Relaxed structures: P3221 SiO2(10-10) on F-43m GaP(110)

4 cells of SiO2(10-10) on 5 of GaP(110), with [0001] along [001]; the film is strained by +1.0% and −1.5% in the plane and +0.0% along its normal. The learned potential PET-MAD placed the film on the substrate, for up to three pairs of terminations. DFT then relaxed up to 6 Å on each side of the interface, with the rest of the substrate held and the rest of the film rigid, and the same atoms of each slab alone.

The strained slab of P3221 SiO2(10-10) alone (120 O and 60 Si atoms), relaxed in r2SCAN+rVV10:
180
Lattice="0 5.4344 0 -19.2136 0 0 0 0 35.84" pbc="T T F"
O -6.281 0.874 7.149
O -16.841 0.299 7.748
O -11.988 1.853 7.787
O -0.12 0.221 7.889
O -7.442 3.231 7.945
O -9.789 5.227 7.902
O -2.378 2.131 8.044
O -16.86 3.139 7.953
Si -6.401 1.929 8.246
O -14.569 2.039 8.283
O -0.038 3.038 8.31
Si -18.075 4.395 8.262
Si -16.297 1.683 8.408
Si -10.551 1.155 8.465
Si -0.776 1.607 8.488
Si -8.804 3.894 8.495
Si -13.15 2.624 8.577
O -4.944 2.795 8.641
O -9.757 2.545 8.653
Si -3.432 3.133 8.674
O -3.019 4.499 9.389
O -12.901 3.932 9.487
O -11.322 0.701 9.825
O -6.707 1.223 9.773
O -8.421 4.536 9.907
O -17.911 4.566 9.862
O -1.259 1.096 10.007
O -16.251 1.273 10.017
Si -12.111 4.984 10.625
Si -2.179 5.326 10.583
Si -7.226 5.37 10.6
Si -16.817 5.336 10.71
O -11.045 3.98 11.237
O -1.344 4.12 11.229
O -15.675 4.267 11.195
O -6.129 4.291 11.186
O -3.163 0.554 11.706
O -12.89 0.434 11.763
O -8.044 0.48 11.883
O -17.637 0.39 11.992
O -13.775 2.887 12.333
O -4.185 2.891 12.343
O -18.561 2.894 12.362
O -8.951 2.917 12.385
Si -15.254 3.535 12.58
Si -10.412 3.5 12.633
Si -5.657 3.55 12.558
Si -0.812 3.511 12.611
Si -17.639 1.693 12.899
Si -12.835 1.693 12.899
Si -8.032 1.693 12.899
Si -3.228 1.693 12.899
O -16.168 2.304 13.131
O -11.365 2.304 13.131
O -6.561 2.304 13.131
O -1.758 2.304 13.131
O -15.223 4.71 13.692
O -10.419 4.71 13.692
O -5.616 4.71 13.692
O -0.812 4.71 13.692
O -18.172 1.081 14.29
O -13.369 1.081 14.29
O -8.566 1.081 14.29
O -3.762 1.081 14.29
Si -19.1 5.321 14.861
Si -14.296 5.321 14.861
Si -9.493 5.321 14.861
Si -4.69 5.321 14.861
O -18.178 4.122 15.433
O -13.374 4.122 15.433
O -8.571 4.122 15.433
O -3.768 4.122 15.433
O -15.221 0.5 16.029
O -10.418 0.5 16.029
O -5.614 0.5 16.029
O -0.811 0.5 16.029
O -16.169 2.904 16.594
O -11.366 2.904 16.594
O -6.562 2.904 16.594
O -1.759 2.904 16.594
Si -17.64 3.516 16.825
Si -12.837 3.516 16.825
Si -8.033 3.516 16.825
Si -3.23 3.516 16.825
Si -15.237 1.693 17.121
Si -10.434 1.693 17.121
Si -5.63 1.693 17.121
Si -0.827 1.693 17.121
O -18.57 2.304 17.353
O -13.767 2.304 17.353
O -8.963 2.304 17.353
O -4.16 2.304 17.353
O -17.624 4.71 17.915
O -12.821 4.71 17.915
O -8.018 4.71 17.915
O -3.214 4.71 17.915
O -15.771 1.081 18.513
O -10.967 1.081 18.513
O -6.164 1.081 18.513
O -1.361 1.081 18.513
Si -16.698 5.321 19.084
Si -11.895 5.321 19.084
Si -7.091 5.321 19.084
Si -2.288 5.321 19.084
O -15.776 4.122 19.655
O -10.973 4.122 19.655
O -6.169 4.122 19.655
O -1.366 4.122 19.655
O -17.623 0.5 20.252
O -12.819 0.5 20.252
O -8.016 0.5 20.252
O -3.212 0.5 20.252
O -18.571 2.904 20.817
O -13.768 2.904 20.817
O -8.964 2.904 20.817
O -4.161 2.904 20.817
Si -15.238 3.516 21.048
Si -10.435 3.516 21.048
Si -5.632 3.516 21.048
Si -0.828 3.516 21.048
Si -17.639 1.693 21.344
Si -12.835 1.693 21.344
Si -8.032 1.693 21.344
Si -3.228 1.693 21.344
O -16.168 2.304 21.576
O -11.365 2.304 21.576
O -6.561 2.304 21.576
O -1.758 2.304 21.576
O -15.223 4.71 22.137
O -10.419 4.71 22.137
O -5.616 4.71 22.137
O -0.812 4.71 22.137
O -18.178 1.087 22.737
O -13.375 1.087 22.737
O -8.572 1.087 22.737
O -3.768 1.087 22.737
Si -19.112 5.333 23.306
Si -14.309 5.333 23.306
Si -9.505 5.333 23.306
Si -4.702 5.333 23.306
O -18.194 4.152 23.917
O -13.39 4.152 23.917
O -8.587 4.152 23.917
O -3.784 4.152 23.917
O -15.249 0.513 24.464
O -10.446 0.513 24.464
O -5.643 0.513 24.464
O -0.839 0.513 24.464
O -16.172 2.93 25.037
O -11.368 2.93 25.037
O -6.565 2.93 25.037
O -1.761 2.93 25.037
Si -17.651 3.516 25.29
Si -12.848 3.516 25.29
Si -8.044 3.516 25.29
Si -3.241 3.516 25.29
Si -15.257 1.705 25.554
Si -10.453 1.705 25.554
Si -5.65 1.705 25.554
Si -0.846 1.705 25.554
O -18.584 2.301 25.797
O -13.781 2.301 25.797
O -8.977 2.301 25.797
O -4.174 2.301 25.797
O -17.58 4.684 26.419
O -12.777 4.684 26.419
O -7.973 4.684 26.419
O -3.17 4.684 26.419
O -15.825 1.098 26.94
O -11.022 1.098 26.94
O -6.218 1.098 26.94
O -1.415 1.098 26.94
Si -16.49 5.184 27.506
Si -11.687 5.184 27.506
Si -6.884 5.184 27.506
Si -2.08 5.184 27.506
O -16.105 4.481 28.78
O -11.301 4.481 28.78
O -6.498 4.481 28.78
O -1.695 4.481 28.78

The interface (50 Ga, 120 O, 50 P and 60 Si atoms), relaxed in r2SCAN+rVV10:
280
Lattice="0 5.4344 0 -19.2136 0 0 0 0 53.76" pbc="T T F"
P -15.377 1.202 7.213
P -11.534 1.202 7.213
P -7.692 1.202 7.213
P -3.849 1.202 7.213
P -0.006 1.202 7.213
Ga -17.298 2.338 7.813
Ga -13.455 2.338 7.813
Ga -9.613 2.338 7.813
Ga -5.77 2.338 7.813
Ga -1.927 2.338 7.813
Ga -15.371 0.001 9.262
Ga -11.529 0.001 9.262
Ga -7.686 0.001 9.262
Ga -3.843 0.001 9.262
Ga 0 0.001 9.262
P -17.294 4.078 9.348
P -13.452 4.078 9.348
P -9.609 4.078 9.348
P -5.766 4.078 9.348
P -1.923 4.078 9.348
P -15.371 1.336 11.239
P -11.529 1.336 11.239
P -7.686 1.336 11.239
P -3.843 1.336 11.239
P -0.001 1.336 11.239
Ga -17.291 2.704 11.277
Ga -13.448 2.704 11.277
Ga -9.606 2.704 11.277
Ga -5.763 2.704 11.277
Ga -1.92 2.704 11.277
Ga -15.371 0 13.175
Ga -11.528 0 13.175
Ga -7.685 0 13.175
Ga -3.843 0 13.175
Ga 0 0 13.175
P -17.292 4.076 13.175
P -13.45 4.076 13.175
P -9.607 4.076 13.175
P -5.764 4.076 13.175
P -1.921 4.076 13.175
P -15.371 1.359 15.097
P -11.528 1.359 15.097
P -7.685 1.359 15.097
P -3.843 1.359 15.097
P 0 1.359 15.097
Ga -17.292 2.717 15.097
Ga -13.45 2.717 15.097
Ga -9.607 2.717 15.097
Ga -5.764 2.717 15.097
Ga -1.921 2.717 15.097
Ga -15.371 0 17.018
Ga -11.528 0 17.018
Ga -7.685 0 17.018
Ga -3.843 0 17.018
Ga 0 0 17.018
P -17.292 4.076 17.018
P -13.45 4.076 17.018
P -9.607 4.076 17.018
P -5.764 4.076 17.018
P -1.921 4.076 17.018
P -15.371 1.359 18.939
P -11.528 1.359 18.939
P -7.685 1.359 18.939
P -3.843 1.359 18.939
P 0 1.359 18.939
Ga -17.292 2.717 18.939
Ga -13.45 2.717 18.939
Ga -9.607 2.717 18.939
Ga -5.764 2.717 18.939
Ga -1.921 2.717 18.939
Ga -7.712 0.008 20.833
P -5.784 4.091 20.817
P -1.919 4.082 20.828
Ga -19.187 5.398 20.843
Ga -3.873 5.412 20.81
Ga -11.519 0.029 20.89
P -17.278 4.037 20.892
P -13.435 4.057 20.924
P -9.621 4.079 20.9
Ga -15.352 5.432 20.888
Ga -1.889 2.615 22.638
P -7.678 1.435 22.668
P -3.875 1.408 22.683
P -0.008 1.249 22.812
P -15.364 1.331 22.843
P -11.462 1.366 22.836
Ga -17.327 2.679 22.835
Ga -5.802 2.825 22.789
Ga -13.417 2.718 22.909
Ga -9.558 2.806 22.916
Ga -3.996 5.144 24.201
Ga -7.532 0.157 24.584
P -2.131 3.834 24.6
Ga -11.475 0.043 24.817
P -17.507 4.01 24.806
P -5.796 4.028 24.793
Ga -15.555 5.427 24.808
Ga -0.376 5.388 24.786
P -13.436 4.058 24.908
P -9.378 4.124 24.942
O -7.464 1.58 25.787
O -11.637 1.52 25.932
O -1.138 1.191 25.972
O -15.894 1.409 25.969
Si -2.123 2.38 26.388
Si -16.831 2.594 26.485
Si -12.494 2.714 26.549
Si -8.159 2.804 26.532
O -3.507 1.816 27.088
O -16.043 3.778 27.26
O -7.098 3.774 27.326
O -11.574 3.854 27.264
O -1.537 3.498 27.384
O -17.978 2.011 27.484
O -13.476 2.12 27.7
O -9.085 2.166 27.71
O -4.872 5.163 28.04
O -9.49 5.061 28.33
O -19.094 5.179 28.335
Si -3.838 0.919 28.436
O -14.196 5.113 28.416
Si -6.337 4.601 28.488
Si -15.67 4.516 28.634
Si -10.981 4.521 28.602
Si -1.32 4.505 28.612
Si -18.098 0.955 28.712
Si -8.701 0.978 28.745
O -2.426 0.222 28.821
O -7.153 0.529 28.815
Si -13.314 0.964 28.824
O -16.652 0.304 29.012
O -11.814 0.414 29.004
O -4.375 1.77 29.724
O -15.71 3.393 29.784
O -10.966 3.428 29.786
O -6.193 3.643 29.795
O -1.354 3.564 29.912
O -18.652 1.691 30.027
O -13.782 1.578 30.227
O -9.067 1.553 30.197
Si -5.17 2.8 30.734
Si -14.689 2.752 30.845
Si -9.925 2.765 30.825
Si -0.302 2.787 30.833
O -18.498 3.9 31.397
O -13.733 3.926 31.393
O -8.938 3.912 31.392
O -4.125 3.855 31.4
O -15.569 2.079 31.993
O -10.766 2.079 31.993
O -5.963 2.079 31.993
O -1.159 2.079 31.993
O -16.518 5.111 32.558
O -11.714 5.111 32.558
O -6.911 5.111 32.558
O -2.107 5.111 32.558
Si -17.988 4.498 32.789
Si -13.185 4.498 32.789
Si -8.382 4.498 32.789
Si -3.578 4.498 32.789
Si -15.585 0.887 33.085
Si -10.782 0.887 33.085
Si -5.979 0.887 33.085
Si -1.175 0.887 33.085
O -18.919 0.275 33.317
O -14.115 0.275 33.317
O -9.312 0.275 33.317
O -4.508 0.275 33.317
O -17.973 3.304 33.878
O -13.169 3.304 33.878
O -8.366 3.304 33.878
O -3.562 3.304 33.878
O -16.119 1.499 34.477
O -11.316 1.499 34.477
O -6.512 1.499 34.477
O -1.709 1.499 34.477
Si -17.047 2.693 35.047
Si -12.243 2.693 35.047
Si -7.44 2.693 35.047
Si -2.636 2.693 35.047
O -16.124 3.892 35.619
O -11.321 3.892 35.619
O -6.518 3.892 35.619
O -1.714 3.892 35.619
O -17.971 2.079 36.216
O -13.168 2.079 36.216
O -8.364 2.079 36.216
O -3.561 2.079 36.216
O -18.919 5.111 36.781
O -14.116 5.111 36.781
O -9.313 5.111 36.781
O -4.509 5.111 36.781
Si -15.587 4.498 37.012
Si -10.783 4.498 37.012
Si -5.98 4.498 37.012
Si -1.177 4.498 37.012
Si -17.987 0.887 37.308
Si -13.184 0.887 37.308
Si -8.38 0.887 37.308
Si -3.577 0.887 37.308
O -16.517 0.275 37.54
O -11.713 0.275 37.54
O -6.91 0.275 37.54
O -2.107 0.275 37.54
O -15.571 3.304 38.101
O -10.768 3.304 38.101
O -5.964 3.304 38.101
O -1.161 3.304 38.101
O -18.521 1.499 38.699
O -13.717 1.499 38.699
O -8.914 1.499 38.699
O -4.111 1.499 38.699
Si -14.645 2.693 39.27
Si -9.841 2.693 39.27
Si -5.038 2.693 39.27
Si -0.235 2.693 39.27
O -18.526 3.892 39.842
O -13.723 3.892 39.842
O -8.919 3.892 39.842
O -4.116 3.892 39.842
O -15.569 2.079 40.438
O -10.766 2.079 40.438
O -5.963 2.079 40.438
O -1.159 2.079 40.438
O -16.518 5.111 41.003
O -11.714 5.111 41.003
O -6.911 5.111 41.003
O -2.107 5.111 41.003
Si -17.988 4.498 41.234
Si -13.185 4.498 41.234
Si -8.382 4.498 41.234
Si -3.578 4.498 41.234
Si -15.583 0.894 41.532
Si -10.78 0.894 41.532
Si -5.976 0.894 41.532
Si -1.173 0.894 41.532
O -18.919 0.27 41.781
O -14.116 0.27 41.781
O -9.312 0.27 41.781
O -4.509 0.27 41.781
O -18.008 3.276 42.303
O -13.205 3.276 42.303
O -8.402 3.276 42.303
O -3.598 3.276 42.303
O -16.081 1.566 42.908
O -11.278 1.566 42.908
O -6.475 1.566 42.908
O -1.671 1.566 42.908
Si -17.073 2.696 43.489
Si -12.27 2.696 43.489
Si -7.466 2.696 43.489
Si -2.663 2.696 43.489
O -16.403 3.973 44.18
O -11.6 3.973 44.18
O -6.796 3.973 44.18
O -1.993 3.973 44.18
O -17.983 1.917 44.6
O -13.179 1.917 44.6
O -8.376 1.917 44.6
O -3.572 1.917 44.6
O -14.935 0.17 45.431
O -10.131 0.17 45.431
O -5.328 0.17 45.431
O -0.524 0.17 45.431
Si -18.288 0.697 45.532
Si -13.484 0.697 45.532
Si -8.681 0.697 45.532
Si -3.877 0.697 45.532
Si -15.935 4.306 45.747
Si -11.131 4.306 45.747
Si -6.328 4.306 45.747
Si -1.524 4.306 45.747
O -17.237 5.259 46.294
O -12.434 5.259 46.294
O -7.63 5.259 46.294
O -2.827 5.259 46.294
O -15.419 3.112 46.553
O -10.616 3.112 46.553
O -5.812 3.112 46.553
O -1.009 3.112 46.553

The strained slab of P3221 SiO2(10-10) alone (120 O and 60 Si atoms), relaxed in r2SCAN+rVV10:
180
Lattice="0 5.4344 0 -19.2136 0 0 0 0 34.56" pbc="T T F"
O -11.44 1.591 7.006
O -1.808 1.572 7.029
O -15.796 1.323 7.516
O -6.197 1.323 7.506
Si -11.957 2.481 8.106
Si -2.341 2.473 8.114
Si -16.576 2.364 8.283
Si -6.972 2.363 8.28
O -16.149 3.878 8.589
O -11.354 3.895 8.577
O -6.542 3.877 8.589
O -1.746 3.893 8.577
O -17.9 2.044 9.161
O -8.294 2.044 9.161
O -13.101 2.093 9.184
O -3.495 2.092 9.183
O -18.918 5.084 9.756
O -14.101 5.104 9.765
O -9.311 5.084 9.755
O -4.495 5.104 9.764
Si -15.58 4.516 9.961
Si -10.794 4.499 9.964
Si -5.974 4.515 9.962
Si -1.187 4.499 9.963
Si -17.991 0.856 10.272
Si -13.177 0.886 10.265
Si -8.385 0.856 10.272
Si -3.57 0.886 10.265
O -16.512 0.27 10.535
O -11.696 0.292 10.5
O -6.905 0.269 10.534
O -2.089 0.292 10.499
O -15.568 3.295 11.041
O -5.961 3.295 11.041
O -10.785 3.301 11.057
O -1.178 3.301 11.057
O -18.534 1.5 11.644
O -8.926 1.5 11.644
O -13.714 1.501 11.655
O -4.107 1.501 11.655
Si -14.646 2.693 12.222
Si -9.848 2.694 12.222
Si -5.039 2.693 12.222
Si -0.241 2.695 12.222
O -18.526 3.888 12.796
O -13.725 3.892 12.798
O -8.919 3.888 12.796
O -4.118 3.891 12.798
O -15.564 2.073 13.395
O -10.761 2.073 13.395
O -5.958 2.073 13.395
O -1.154 2.073 13.395
O -16.513 5.104 13.96
O -11.709 5.104 13.96
O -6.906 5.104 13.96
O -2.103 5.104 13.96
Si -17.984 4.492 14.191
Si -13.18 4.492 14.191
Si -8.377 4.492 14.191
Si -3.573 4.492 14.191
Si -15.581 0.88 14.487
Si -10.777 0.88 14.487
Si -5.974 0.88 14.487
Si -1.17 0.88 14.487
O -18.914 0.269 14.719
O -14.11 0.269 14.719
O -9.307 0.269 14.719
O -4.503 0.269 14.719
O -17.968 3.297 15.28
O -13.164 3.297 15.28
O -8.361 3.297 15.28
O -3.558 3.297 15.28
O -16.114 1.492 15.878
O -11.311 1.492 15.878
O -6.507 1.492 15.878
O -1.704 1.492 15.878
Si -17.042 2.687 16.449
Si -12.238 2.687 16.449
Si -7.435 2.687 16.449
Si -2.631 2.687 16.449
O -16.119 3.885 17.021
O -11.316 3.885 17.021
O -6.513 3.885 17.021
O -1.709 3.885 17.021
O -17.966 2.073 17.617
O -13.163 2.073 17.617
O -8.359 2.073 17.617
O -3.556 2.073 17.617
O -18.915 5.104 18.182
O -14.111 5.104 18.182
O -9.308 5.104 18.182
O -4.504 5.104 18.182
Si -15.582 4.492 18.413
Si -10.779 4.492 18.413
Si -5.975 4.492 18.413
Si -1.172 4.492 18.413
Si -17.982 0.88 18.709
Si -13.179 0.88 18.709
Si -8.375 0.88 18.709
Si -3.572 0.88 18.709
O -16.512 0.269 18.941
O -11.709 0.269 18.941
O -6.905 0.269 18.941
O -2.102 0.269 18.941
O -15.566 3.297 19.503
O -10.763 3.297 19.503
O -5.959 3.297 19.503
O -1.156 3.297 19.503
O -18.516 1.492 20.101
O -13.713 1.492 20.101
O -8.909 1.492 20.101
O -4.106 1.492 20.101
Si -14.64 2.687 20.672
Si -9.836 2.687 20.672
Si -5.033 2.687 20.672
Si -0.23 2.687 20.672
O -18.521 3.885 21.243
O -13.718 3.885 21.243
O -8.914 3.885 21.243
O -4.111 3.885 21.243
O -15.564 2.073 21.84
O -10.761 2.073 21.84
O -5.958 2.073 21.84
O -1.154 2.073 21.84
O -16.513 5.104 22.405
O -11.709 5.104 22.405
O -6.906 5.104 22.405
O -2.103 5.104 22.405
Si -17.984 4.492 22.636
Si -13.18 4.492 22.636
Si -8.377 4.492 22.636
Si -3.573 4.492 22.636
Si -15.578 0.888 22.934
Si -10.775 0.888 22.934
Si -5.971 0.888 22.934
Si -1.168 0.888 22.934
O -18.914 0.263 23.183
O -14.111 0.263 23.183
O -9.307 0.263 23.183
O -4.504 0.263 23.183
O -18.003 3.27 23.705
O -13.2 3.27 23.705
O -8.397 3.27 23.705
O -3.593 3.27 23.705
O -16.077 1.56 24.31
O -11.273 1.56 24.31
O -6.47 1.56 24.31
O -1.666 1.56 24.31
Si -17.068 2.69 24.891
Si -12.265 2.69 24.891
Si -7.462 2.69 24.891
Si -2.658 2.69 24.891
O -16.398 3.966 25.582
O -11.595 3.966 25.582
O -6.791 3.966 25.582
O -1.988 3.966 25.582
O -17.978 1.911 26.002
O -13.174 1.911 26.002
O -8.371 1.911 26.002
O -3.567 1.911 26.002
O -14.93 0.164 26.832
O -10.126 0.164 26.832
O -5.323 0.164 26.832
O -0.52 0.164 26.832
Si -18.283 0.691 26.934
Si -13.479 0.691 26.934
Si -8.676 0.691 26.934
Si -3.873 0.691 26.934
Si -15.93 4.3 27.149
Si -11.126 4.3 27.149
Si -6.323 4.3 27.149
Si -1.52 4.3 27.149
O -17.232 5.252 27.695
O -12.429 5.252 27.695
O -7.625 5.252 27.695
O -2.822 5.252 27.695
O -15.414 3.105 27.954
O -10.611 3.105 27.954
O -5.807 3.105 27.954
O -1.004 3.105 27.954
